Relaxed structures from a DFT study of acetone adsorbed on amorphous SiO2 with 2.1 OSiMe3 and 2.1 OH per nm²

They can include metastable forms and reference structures, such as a clean host or a free molecule. Learned potentials proposed many of the starting structures, and made any amorphous part.

A slab (C12H42O61Si32), relaxed in r2SCAN+rVV10 with the first 34 atoms held:
147
Lattice="12.0481 0 0 -0.1842 12.0409 0 0 0 35" pbc="T T F"
H 6.495 8.504 5
H 1.397 2.37 5.221
H 5.891 4.253 5.189
H 11.44 11.547 5.236
O 0.269 11.591 5.618
O 0.771 2.226 5.933
O 8.161 3.645 6.092
H 10.633 4.226 6.212
Si 6.606 3.958 6.436
Si 6.571 8.685 6.449
Si 0.771 0.764 6.654
O 7.192 10.182 6.744
H 2.94 4.14 6.884
Si 9.444 3.98 7.027
O 5.941 2.668 7.147
O 7.549 7.546 7.092
O 5.076 8.57 7.086
O 2.237 0.405 7.21
O 6.488 5.182 7.481
O 9.145 0.083 7.704
O 11.695 0.874 7.784
O 9.067 5.368 7.81
O 3.884 10.753 7.875
O 9.703 2.679 7.951
Si 7.654 6.183 7.968
Si 7.948 10.878 8
Si 3.326 0.06 8.346
Si 10.2 1.178 8.301
Si 4.285 9.267 8.312
O 8.806 9.659 8.647
O 2.967 8.441 8.835
O 6.863 11.426 9.101
O 5.329 9.28 9.562
O 2.308 11.819 9.685
Si 3.015 4.297 8.332
O 3.026 5.894 8.465
O 4.472 1.161 8.659
Si 5.366 2.513 8.666
O 4.381 3.741 8.99
O 1.801 3.611 9.161
O 7.299 6.466 9.513
Si 2.86 7.023 9.576
O 6.536 2.615 9.795
O 10.347 1.097 9.904
Si 9.178 9.463 10.217
O 1.42 6.795 10.288
O 10.665 9.998 10.465
O 11.73 3.276 10.564
O 4.135 7.039 10.59
Si 1.296 3.323 10.677
O 8.996 7.957 10.746
Si 7.096 11.496 10.703
O 9.043 3.163 10.778
Si 10.456 2.356 10.934
Si 4.981 8.399 10.923
Si 7.603 2.439 11.006
Si 7.663 7.052 10.967
Si 1.991 0.299 11.125
O 7.953 0.861 11.06
O 8.148 10.345 11.108
O 1.964 1.931 11.217
O 0.299 11.836 11.319
O 6.411 7.949 11.53
O 1.695 4.58 11.657
Si 1.174 6.127 11.748
O 5.835 11.335 11.705
Si 11.414 10.61 11.756
O 4.004 9.258 11.887
O 7.979 5.883 12.012
O 11.701 6.166 12.315
O 0.285 9.384 12.278
O 2.718 11.615 12.257
O 10.758 1.804 12.416
O 7.074 2.788 12.497
O 1.935 7.182 12.746
O 10.332 11.22 12.816
Si 3.355 10.293 12.953
Si 1.14 8.497 13.328
H 7.844 10.171 13.3
Si 5.925 11.332 13.355
Si 10.286 0.677 13.467
Si 8.518 5.716 13.536
O 9.228 4.249 13.586
O 8.747 1.022 13.815
O 9.674 6.846 13.841
O 6.206 0.79 13.911
Si 7.384 1.909 13.851
Si 11.255 6.553 13.851
O 2.275 9.503 13.888
O 7.093 10.343 13.879
O 4.528 10.771 13.942
H 9.898 4.141 14.27
O 0.036 7.883 14.349
H 5.306 7.955 14.469
H 4.243 3.292 14.584
O 7.317 5.919 14.576
H 5.101 4.838 14.659
O 11.166 0.743 14.809
O 11.615 5.332 14.837
O 7.29 2.779 15.188
H 7.372 6.667 15.226
H 1.848 3.35 15.308
C 4.709 4.016 15.259
H 10.385 9.706 15.31
C 5.065 7.983 15.535
H 4.166 8.576 15.684
H 8.915 10.605 15.68
H 0.332 2.589 15.765
H 2.303 6.368 15.811
H 4.895 6.949 15.843
H 3.926 4.402 15.918
C 9.929 10.392 16.028
H 1.092 10.872 15.962
C 1.076 3.322 16.08
Si 6.073 3.211 16.234
Si 10.932 11.941 16.248
H 4.946 1.004 16.334
Si 0.306 4.995 16.29
O 7.321 7.934 16.282
C 6.252 8.529 16.276
H 5.657 10.569 16.369
C 1.603 6.286 16.646
C 0.643 11.54 16.702
H 1.443 0.399 16.753
H 1.163 7.271 16.813
H 1.54 2.969 17.005
C 6.077 9.807 17.029
H 9.838 9.851 16.974
H 9.339 1.362 17.128
C 5.427 1.664 17.06
H 7.269 5.213 17.081
H 10.217 4.298 17.316
C 10.309 1.019 17.502
H 6.233 1.108 17.546
C 6.822 4.323 17.522
H 2.178 6.014 17.536
H 7.018 10.143 17.457
C 11.01 5.005 17.576
H 10.917 1.902 17.71
H 10.553 5.995 17.654
H 0.691 11.041 17.673
H 4.689 1.914 17.828
H 5.336 9.654 17.82
H 7.6 3.791 18.077
H 6.066 4.642 18.245
H 10.14 0.499 18.448
H 11.386 4.731 18.565

A slab (C12H42O61Si32), relaxed in r2SCAN+rVV10 with the first 34 atoms held:
147
Lattice="12.0481 0 0 -0.1842 12.0409 0 0 0 35" pbc="T T F"
H 6.495 8.504 5
H 1.397 2.37 5.221
H 5.891 4.253 5.189
H 11.44 11.547 5.236
O 0.269 11.591 5.618
O 0.771 2.226 5.933
O 8.161 3.645 6.092
H 10.633 4.226 6.212
Si 6.606 3.958 6.436
Si 6.571 8.685 6.449
Si 0.771 0.764 6.654
O 7.192 10.182 6.744
H 2.94 4.14 6.884
Si 9.444 3.98 7.027
O 5.941 2.668 7.147
O 7.549 7.546 7.092
O 5.076 8.57 7.086
O 2.237 0.405 7.21
O 6.488 5.182 7.481
O 9.145 0.083 7.704
O 11.695 0.874 7.784
O 9.067 5.368 7.81
O 3.884 10.753 7.875
O 9.703 2.679 7.951
Si 7.654 6.183 7.968
Si 7.948 10.878 8
Si 3.326 0.06 8.346
Si 10.2 1.178 8.301
Si 4.285 9.267 8.312
O 8.806 9.659 8.647
O 2.967 8.441 8.835
O 6.863 11.426 9.101
O 5.329 9.28 9.562
O 2.308 11.819 9.685
Si 3.014 4.297 8.332
O 3.027 5.893 8.46
O 4.473 1.16 8.659
Si 5.364 2.512 8.664
O 4.38 3.739 8.992
O 1.799 3.61 9.159
O 7.314 6.456 9.52
Si 2.858 7.02 9.573
O 6.542 2.614 9.787
O 10.341 1.102 9.906
Si 9.188 9.471 10.214
O 1.417 6.788 10.279
O 10.667 10.024 10.464
O 11.734 3.269 10.571
O 4.14 7.031 10.581
Si 1.301 3.323 10.678
O 9.012 7.963 10.736
Si 7.097 11.489 10.702
O 9.04 3.165 10.804
Si 10.456 2.356 10.942
Si 4.983 8.391 10.917
Si 7.6 2.433 11.002
Si 7.68 7.059 10.968
Si 1.997 0.301 11.127
O 7.95 0.855 11.063
O 8.15 10.341 11.108
O 1.977 1.933 11.216
O 0.303 11.849 11.336
O 6.418 7.951 11.52
O 1.703 4.582 11.651
Si 1.172 6.126 11.745
O 5.836 11.316 11.703
Si 11.408 10.626 11.765
O 3.999 9.248 11.876
O 8.019 5.921 12.04
O 11.703 6.157 12.32
O 0.27 9.394 12.285
O 2.733 11.615 12.253
O 10.741 1.813 12.429
O 7.041 2.764 12.487
O 1.934 7.196 12.726
O 10.318 11.239 12.819
Si 3.352 10.281 12.943
Si 1.133 8.498 13.324
H 7.84 10.131 13.277
Si 5.923 11.291 13.349
Si 10.272 0.691 13.485
Si 8.459 5.853 13.607
O 8.728 1.044 13.838
Si 7.336 1.875 13.833
O 6.179 0.75 13.914
O 9.016 4.359 13.909
Si 11.281 6.533 13.868
O 9.708 6.879 13.864
O 2.268 9.507 13.88
O 7.109 10.329 13.874
O 4.53 10.73 13.94
H 4.225 3.379 14.151
H 5.154 4.885 14.268
O 0.051 7.881 14.355
O 7.213 6.25 14.537
H 5.143 8.023 14.641
H 8.578 3.946 14.667
O 11.142 0.743 14.831
C 4.656 4.105 14.846
O 11.722 5.338 14.831
O 7.195 2.788 15.157
H 7.306 6.936 15.246
H 10.475 9.664 15.263
H 3.828 4.569 15.388
H 8.974 10.509 15.642
C 4.955 8.07 15.717
H 0.388 2.605 15.826
H 4.037 8.625 15.895
H 1.146 10.938 15.926
Si 5.843 3.294 16.025
H 1.884 3.525 15.955
C 9.995 10.323 15.989
H 4.647 1.121 16.068
H 4.855 7.037 16.056
Si 10.943 11.902 16.247
C 0.904 3.369 16.412
Si 11.969 4.944 16.415
O 7.239 8.132 16.375
C 6.152 8.693 16.379
H 5.471 10.711 16.384
H 1.817 6.502 16.713
C 0.668 11.557 16.69
H 1.429 0.438 16.784
C 5.057 1.8 16.817
H 9.747 3.907 16.756
H 6.961 5.319 16.923
H 9.914 9.766 16.927
H 9.7 5.64 17.103
C 5.968 10.011 17.06
H 9.273 1.18 17.195
C 10.299 4.731 17.214
C 0.872 6.324 17.234
H 0.309 7.26 17.221
C 6.468 4.443 17.344
H 5.777 1.246 17.426
H 1.06 2.983 17.422
H 6.92 10.409 17.401
C 10.274 0.9 17.538
H 4.238 2.11 17.473
H 0.734 11.019 17.64
H 10.821 1.82 17.751
H 5.289 9.878 17.909
H 7.18 3.934 17.998
H 5.638 4.788 17.967
H 10.381 4.518 18.283
H 1.103 6.082 18.275
H 10.165 0.348 18.475

A slab (C12H42O61Si32), relaxed in r2SCAN+rVV10 with the first 34 atoms held:
147
Lattice="12.0481 0 0 -0.1842 12.0409 0 0 0 35" pbc="T T F"
H 6.495 8.504 5
H 1.397 2.37 5.221
H 5.891 4.253 5.189
H 11.44 11.547 5.236
O 0.269 11.591 5.618
O 0.771 2.226 5.933
O 8.161 3.645 6.092
H 10.633 4.226 6.212
Si 6.606 3.958 6.436
Si 6.571 8.685 6.449
Si 0.771 0.764 6.654
O 7.192 10.182 6.744
H 2.94 4.14 6.884
Si 9.444 3.98 7.027
O 5.941 2.668 7.147
O 7.549 7.546 7.092
O 5.076 8.57 7.086
O 2.237 0.405 7.21
O 6.488 5.182 7.481
O 9.145 0.083 7.704
O 11.695 0.874 7.784
O 9.067 5.368 7.81
O 3.884 10.753 7.875
O 9.703 2.679 7.951
Si 7.654 6.183 7.968
Si 7.948 10.878 8
Si 3.326 0.06 8.346
Si 10.2 1.178 8.301
Si 4.285 9.267 8.312
O 8.806 9.659 8.647
O 2.967 8.441 8.835
O 6.863 11.426 9.101
O 5.329 9.28 9.562
O 2.308 11.819 9.685
Si 3.015 4.297 8.331
O 3.03 5.894 8.455
O 4.474 1.16 8.66
Si 5.364 2.512 8.664
O 4.381 3.739 8.992
O 1.799 3.61 9.159
O 7.32 6.454 9.524
Si 2.859 7.019 9.571
O 6.542 2.613 9.787
O 10.34 1.101 9.907
Si 9.191 9.474 10.213
O 1.417 6.781 10.272
O 10.667 10.036 10.459
O 11.736 3.265 10.574
O 4.141 7.028 10.578
Si 1.304 3.322 10.679
O 9.013 7.968 10.738
Si 7.094 11.487 10.701
O 9.04 3.165 10.805
Si 10.457 2.354 10.944
Si 4.976 8.393 10.918
Si 7.601 2.433 11.003
Si 7.675 7.071 10.97
Si 2.006 0.3 11.132
O 7.945 0.854 11.069
O 8.151 10.343 11.107
O 1.98 1.933 11.216
O 0.314 11.844 11.351
O 6.415 7.965 11.519
O 1.704 4.581 11.652
Si 1.173 6.126 11.742
O 5.83 11.307 11.696
Si 11.405 10.626 11.767
O 3.979 9.255 11.854
O 7.989 5.953 12.071
O 11.705 6.154 12.319
O 0.245 9.38 12.288
O 2.751 11.626 12.258
O 10.735 1.814 12.434
O 7.047 2.769 12.49
O 1.934 7.201 12.714
O 10.312 11.241 12.818
Si 3.356 10.277 12.94
H 7.844 10.145 13.205
Si 1.13 8.496 13.319
Si 5.928 11.279 13.342
Si 10.264 0.69 13.487
Si 8.429 5.897 13.64
O 8.724 1.052 13.848
Si 7.324 1.868 13.831
O 7.151 10.352 13.843
O 6.171 0.742 13.9
Si 11.278 6.532 13.866
O 9.71 6.895 13.851
O 2.252 9.523 13.865
O 4.543 10.705 13.938
O 8.966 4.419 14.015
H 4.144 3.308 14.103
H 5.16 4.756 14.074
O 0.062 7.87 14.361
H 6.467 6.886 14.506
O 7.244 6.299 14.639
H 8.418 3.963 14.673
C 4.624 4.066 14.728
O 11.134 0.734 14.835
O 11.702 5.329 14.826
O 5.011 7.699 14.903
O 7.159 2.783 15.153
H 3.836 4.64 15.222
H 10.44 9.643 15.244
H 0.425 2.559 15.739
H 8.973 10.528 15.67
H 1.157 10.888 15.79
H 1.89 3.529 15.88
C 5.057 8.39 15.908
H 7.205 8.542 15.918
H 4.631 1.095 16.024
Si 5.773 3.295 15.97
C 9.996 10.307 15.988
H 2.928 8.381 16.168
Si 10.983 11.867 16.232
C 0.919 3.326 16.338
Si 11.94 4.871 16.393
C 6.355 8.809 16.537
H 3.718 9.941 16.452
C 3.807 8.86 16.59
C 0.719 11.485 16.593
H 1.495 0.357 16.693
H 9.745 3.77 16.692
H 6.347 9.888 16.713
C 4.983 1.809 16.771
H 6.83 5.356 16.808
H 1.792 6.386 16.805
H 9.935 9.752 16.929
H 9.649 5.488 17.08
C 10.272 4.594 17.177
H 0.277 7.178 17.241
H 9.37 1.13 17.307
H 1.099 2.922 17.338
C 6.353 4.489 17.268
C 0.818 6.229 17.275
H 5.682 1.294 17.435
H 4.123 2.119 17.371
H 6.442 8.329 17.516
H 0.817 10.914 17.521
C 10.388 0.844 17.584
H 3.867 8.677 17.665
H 10.948 1.759 17.781
H 7.068 4.018 17.947
H 5.505 4.837 17.864
H 10.357 4.36 18.241
H 0.992 5.974 18.324
H 10.333 0.275 18.516

A slab (C12H42O61Si32), relaxed in r2SCAN+rVV10 with the first 34 atoms held:
147
Lattice="12.0481 0 0 -0.1842 12.0409 0 0 0 35" pbc="T T F"
H 6.495 8.504 5
H 1.397 2.37 5.221
H 5.891 4.253 5.189
H 11.44 11.547 5.236
O 0.269 11.591 5.618
O 0.771 2.226 5.933
O 8.161 3.645 6.092
H 10.633 4.226 6.212
Si 6.606 3.958 6.436
Si 6.571 8.685 6.449
Si 0.771 0.764 6.654
O 7.192 10.182 6.744
H 2.94 4.14 6.884
Si 9.444 3.98 7.027
O 5.941 2.668 7.147
O 7.549 7.546 7.092
O 5.076 8.57 7.086
O 2.237 0.405 7.21
O 6.488 5.182 7.481
O 9.145 0.083 7.704
O 11.695 0.874 7.784
O 9.067 5.368 7.81
O 3.884 10.753 7.875
O 9.703 2.679 7.951
Si 7.654 6.183 7.968
Si 7.948 10.878 8
Si 3.326 0.06 8.346
Si 10.2 1.178 8.301
Si 4.285 9.267 8.312
O 8.806 9.659 8.647
O 2.967 8.441 8.835
O 6.863 11.426 9.101
O 5.329 9.28 9.562
O 2.308 11.819 9.685
Si 3.014 4.296 8.33
O 3.014 5.893 8.452
O 4.473 1.163 8.661
Si 5.366 2.515 8.669
O 4.384 3.746 8.988
O 1.806 3.601 9.161
O 7.321 6.431 9.532
Si 2.85 7.017 9.569
O 6.528 2.62 9.814
O 10.331 1.087 9.906
Si 9.204 9.472 10.21
O 1.407 6.783 10.273
O 10.688 10.007 10.474
O 11.732 3.25 10.553
O 4.141 7.019 10.568
Si 1.299 3.314 10.676
O 9.004 7.964 10.722
Si 7.101 11.478 10.701
O 9.041 3.164 10.788
Si 10.453 2.347 10.932
Si 4.961 8.394 10.905
Si 7.603 2.436 11.02
Si 7.66 7.082 10.967
Si 2.009 0.293 11.137
O 7.925 0.854 11.085
O 8.189 10.364 11.101
O 1.975 1.927 11.22
O 0.317 11.833 11.354
O 6.407 7.996 11.495
O 1.675 4.578 11.651
Si 1.151 6.126 11.741
O 5.848 11.253 11.696
O 3.946 9.241 11.831
Si 11.417 10.611 11.782
O 7.942 6.031 12.148
O 11.683 6.175 12.317
O 0.261 9.377 12.323
O 2.749 11.616 12.268
O 10.723 1.825 12.429
O 7.128 2.784 12.535
O 1.938 7.179 12.714
O 10.327 11.24 12.832
Si 3.359 10.264 12.938
Si 1.148 8.475 13.339
H 7.993 10.295 13.339
Si 5.956 11.218 13.345
Si 10.303 0.696 13.502
Si 8.246 6.357 13.731
O 9.7 7.093 13.801
O 7.155 10.222 13.816
O 6.227 0.688 13.859
O 8.761 1.024 13.887
Si 7.354 1.833 13.854
Si 11.22 6.574 13.851
O 2.283 9.488 13.88
O 4.573 10.643 13.919
H 7.047 8.25 14.071
O 7.122 7.333 14.372
O 0.094 7.835 14.382
O 8.41 5.025 14.591
H 7.764 4.315 14.72
O 11.215 0.777 14.815
O 11.47 5.326 14.81
O 7.128 2.757 15.149
H 4.053 2.239 15.154
H 10.578 9.699 15.164
H 1.382 10.96 15.585
H 0.667 2.727 15.673
H 5.298 5.124 15.749
H 1.946 3.933 15.845
H 9.17 10.538 15.84
H 4.779 8.336 15.996
C 10.232 10.319 15.993
H 4.694 0.868 16.075
C 4.507 1.944 16.103
Si 11.213 11.889 16.192
C 1.022 3.554 16.291
H 3.921 9.867 16.322
H 1.731 0.463 16.423
Si 11.797 4.906 16.379
C 0.983 11.568 16.398
Si 6.072 2.875 16.46
H 9.767 3.524 16.603
H 7.428 8.312 16.644
C 5.747 4.699 16.651
C 4.649 9.158 16.708
O 6.158 11.004 16.715
H 1.363 6.737 16.828
H 3.78 2.145 16.895
H 6.665 5.256 16.852
H 10.31 9.715 16.902
C 5.975 9.825 16.947
C 10.209 4.348 17.167
H 9.483 5.164 17.172
H 1.27 3.161 17.281
C 0.434 6.387 17.283
H 11.777 7.223 17.273
H 1.177 11.035 17.333
H 9.675 1.05 17.494
H 5.056 4.876 17.48
C 7.076 8.942 17.469
C 10.73 0.806 17.637
H 4.29 8.709 17.638
H 7.147 1.11 17.783
H 11.274 1.738 17.794
H 7.903 9.543 17.839
C 6.938 2.171 17.942
H 7.876 2.692 18.146
H 10.364 4.017 18.197
H 6.709 8.268 18.246
H 0.642 6.136 18.326
H 10.81 0.212 18.552
H 6.306 2.256 18.829

A slab (C12H42O61Si32), relaxed in r2SCAN+rVV10 with the first 34 atoms held:
147
Lattice="12.0481 0 0 -0.1842 12.0409 0 0 0 35" pbc="T T F"
H 6.495 8.504 5
H 1.397 2.37 5.221
H 5.891 4.253 5.189
H 11.44 11.547 5.236
O 0.269 11.591 5.618
O 0.771 2.226 5.933
O 8.161 3.645 6.092
H 10.633 4.226 6.212
Si 6.606 3.958 6.436
Si 6.571 8.685 6.449
Si 0.771 0.764 6.654
O 7.192 10.182 6.744
H 2.94 4.14 6.884
Si 9.444 3.98 7.027
O 5.941 2.668 7.147
O 7.549 7.546 7.092
O 5.076 8.57 7.086
O 2.237 0.405 7.21
O 6.488 5.182 7.481
O 9.145 0.083 7.704
O 11.695 0.874 7.784
O 9.067 5.368 7.81
O 3.884 10.753 7.875
O 9.703 2.679 7.951
Si 7.654 6.183 7.968
Si 7.948 10.878 8
Si 3.326 0.06 8.346
Si 10.2 1.178 8.301
Si 4.285 9.267 8.312
O 8.806 9.659 8.647
O 2.967 8.441 8.835
O 6.863 11.426 9.101
O 5.329 9.28 9.562
O 2.308 11.819 9.685
Si 3.016 4.299 8.332
O 3.028 5.895 8.454
O 4.473 1.161 8.66
Si 5.366 2.513 8.667
O 4.384 3.742 8.991
O 1.804 3.617 9.17
O 7.318 6.439 9.529
Si 2.859 7.019 9.572
O 6.535 2.612 9.804
O 10.336 1.089 9.905
Si 9.203 9.468 10.209
O 1.418 6.786 10.277
O 10.687 10.014 10.451
O 11.735 3.251 10.566
O 4.144 7.025 10.576
Si 1.301 3.323 10.685
O 9.009 7.96 10.724
Si 7.104 11.474 10.701
O 9.044 3.161 10.791
Si 10.456 2.344 10.937
Si 4.968 8.398 10.913
Si 7.608 2.427 11.008
Si 7.666 7.075 10.968
Si 2.01 0.301 11.136
O 7.938 0.847 11.077
O 8.18 10.351 11.102
O 1.986 1.936 11.222
O 0.313 11.851 11.347
O 6.412 7.986 11.507
O 1.672 4.585 11.667
Si 1.153 6.137 11.745
O 5.85 11.264 11.7
O 3.96 9.247 11.847
Si 11.419 10.618 11.757
O 7.957 5.996 12.12
O 11.679 6.201 12.302
O 0.284 9.388 12.27
O 2.753 11.625 12.263
O 10.72 1.813 12.431
O 7.11 2.764 12.516
O 1.93 7.188 12.731
O 10.315 11.224 12.804
Si 3.356 10.274 12.945
Si 1.14 8.502 13.325
H 7.96 10.239 13.345
Si 5.948 11.219 13.347
Si 10.294 0.672 13.489
H 4.367 3.371 13.719
Si 8.295 6.223 13.711
Si 7.352 1.829 13.843
Si 11.23 6.599 13.842
O 9.693 7.056 13.797
O 7.132 10.224 13.842
O 6.218 0.687 13.884
O 8.755 1.019 13.884
H 5.277 4.874 13.941
O 2.268 9.513 13.88
O 4.561 10.663 13.934
H 6.963 7.974 14.229
O 7.112 7.046 14.449
O 0.053 7.902 14.356
C 4.694 4.107 14.458
O 8.608 4.845 14.452
H 1.791 3.429 14.564
H 7.974 4.167 14.737
O 11.205 0.712 14.798
O 11.556 5.379 14.815
H 3.803 4.593 14.861
O 7.121 2.763 15.14
H 0.468 2.538 15.306
H 10.436 9.711 15.394
C 1.241 3.283 15.497
H 2.38 6.363 15.516
Si 5.681 3.334 15.83
H 4.388 1.217 15.885
H 8.994 10.627 15.854
H 1.207 10.903 15.873
Si 0.478 4.87 16.048
C 10.03 10.408 16.131
H 1.935 2.882 16.238
Si 11.051 11.961 16.269
C 1.761 6.175 16.399
C 4.815 1.895 16.626
H 6.762 5.412 16.633
H 9.535 6.059 16.618
C 0.781 11.563 16.632
H 1.574 0.429 16.665
H 1.322 7.129 16.693
H 10.879 7.159 16.988
C 6.189 4.6 17.086
H 10.003 9.887 17.092
H 5.508 1.323 17.247
H 2.423 5.844 17.204
H 9.475 1.32 17.268
H 4.007 2.245 17.274
O 11.615 4.527 17.357
C 10.142 6.477 17.422
C 10.513 1.086 17.519
H 11.063 2.03 17.545
H 5.299 5.044 17.541
H 0.878 11.061 17.598
H 6.785 4.158 17.886
H 9.169 3.991 18.009
H 9.494 7.064 18.076
C 10.812 5.361 18.217
H 10.525 0.656 18.524
C 9.756 4.44 18.811
H 0.415 6.594 18.891
C 11.708 5.928 19.311
H 10.228 3.638 19.381
H 9.087 4.995 19.471
H 0.166 5.117 19.837
H 11.116 6.495 20.033

A slab (C12H42O61Si32), relaxed in r2SCAN+rVV10 with the first 34 atoms held:
147
Lattice="12.0481 0 0 -0.1842 12.0409 0 0 0 35" pbc="T T F"
H 6.495 8.504 5
H 1.397 2.37 5.221
H 5.891 4.253 5.189
H 11.44 11.547 5.236
O 0.269 11.591 5.618
O 0.771 2.226 5.933
O 8.161 3.645 6.092
H 10.633 4.226 6.212
Si 6.606 3.958 6.436
Si 6.571 8.685 6.449
Si 0.771 0.764 6.654
O 7.192 10.182 6.744
H 2.94 4.14 6.884
Si 9.444 3.98 7.027
O 5.941 2.668 7.147
O 7.549 7.546 7.092
O 5.076 8.57 7.086
O 2.237 0.405 7.21
O 6.488 5.182 7.481
O 9.145 0.083 7.704
O 11.695 0.874 7.784
O 9.067 5.368 7.81
O 3.884 10.753 7.875
O 9.703 2.679 7.951
Si 7.654 6.183 7.968
Si 7.948 10.878 8
Si 3.326 0.06 8.346
Si 10.2 1.178 8.301
Si 4.285 9.267 8.312
O 8.806 9.659 8.647
O 2.967 8.441 8.835
O 6.863 11.426 9.101
O 5.329 9.28 9.562
O 2.308 11.819 9.685
Si 3.017 4.298 8.332
O 3.031 5.895 8.451
O 4.473 1.161 8.66
Si 5.366 2.512 8.668
O 4.384 3.742 8.992
O 1.805 3.617 9.169
O 7.318 6.439 9.529
Si 2.861 7.018 9.569
O 6.535 2.61 9.805
O 10.335 1.089 9.905
Si 9.204 9.467 10.208
O 1.419 6.783 10.272
O 10.688 10.012 10.451
O 11.735 3.25 10.565
O 4.145 7.024 10.574
Si 1.301 3.321 10.684
O 9.01 7.959 10.723
Si 7.104 11.473 10.701
O 9.044 3.16 10.792
Si 10.456 2.343 10.938
Si 4.969 8.397 10.912
Si 7.608 2.425 11.01
Si 7.667 7.074 10.968
Si 2.01 0.3 11.136
O 7.94 0.845 11.078
O 8.18 10.349 11.101
O 1.985 1.934 11.222
O 0.314 11.848 11.349
O 6.413 7.985 11.507
O 1.671 4.584 11.666
Si 1.154 6.137 11.741
O 5.851 11.263 11.701
O 3.961 9.247 11.846
Si 11.418 10.616 11.758
O 7.958 5.996 12.12
O 11.679 6.205 12.294
O 0.28 9.386 12.276
O 2.753 11.623 12.264
O 10.72 1.811 12.432
O 7.111 2.761 12.519
O 1.932 7.188 12.725
O 10.312 11.223 12.802
Si 3.358 10.273 12.945
Si 1.142 8.499 13.325
H 7.961 10.236 13.343
Si 5.951 11.217 13.348
Si 10.294 0.67 13.489
H 4.369 3.343 13.716
Si 8.298 6.221 13.711
Si 7.354 1.828 13.846
Si 11.234 6.593 13.839
O 9.697 7.052 13.798
O 7.135 10.221 13.841
O 6.222 0.683 13.888
O 8.759 1.022 13.891
H 5.273 4.852 13.919
O 2.27 9.509 13.879
O 4.563 10.661 13.934
H 6.964 7.97 14.226
C 4.691 4.091 14.446
O 7.116 7.044 14.45
O 0.06 7.892 14.358
H 1.774 3.416 14.474
O 8.61 4.842 14.451
H 7.975 4.166 14.739
O 11.211 0.704 14.795
H 3.798 4.578 14.84
O 11.563 5.365 14.798
O 7.12 2.763 15.143
H 0.478 2.509 15.245
C 1.253 3.256 15.422
H 10.473 9.693 15.368
H 2.392 6.335 15.479
Si 5.682 3.34 15.829
H 1.256 10.907 15.803
H 4.408 1.212 15.914
H 9.039 10.598 15.871
Si 0.498 4.832 16.011
H 1.971 2.849 16.136
C 10.082 10.38 16.122
Si 11.096 11.937 16.255
C 1.788 6.129 16.368
H 1.62 0.425 16.611
C 4.82 1.91 16.645
H 6.745 5.44 16.596
H 9.586 6.054 16.628
C 0.837 11.553 16.578
H 1.355 7.078 16.689
H 10.948 7.122 17.026
C 6.189 4.625 17.066
H 10.079 9.848 17.077
H 2.463 5.782 17.155
H 9.528 1.255 17.329
H 5.513 1.357 17.285
H 4.003 2.264 17.278
O 11.646 4.47 17.322
C 10.201 6.44 17.442
C 10.581 1.04 17.537
H 11.113 1.994 17.547
H 5.299 5.062 17.528
H 0.958 11.041 17.536
H 6.802 4.199 17.862
H 9.191 3.951 17.956
H 9.563 7.019 18.114
C 10.854 5.291 18.204
H 10.642 0.605 18.538
C 9.781 4.372 18.771
H 0.475 6.478 18.909
H 10.237 3.549 19.325
C 11.759 5.812 19.313
H 9.118 4.923 19.44
H 0.207 4.98 19.814
H 11.177 6.367 20.051
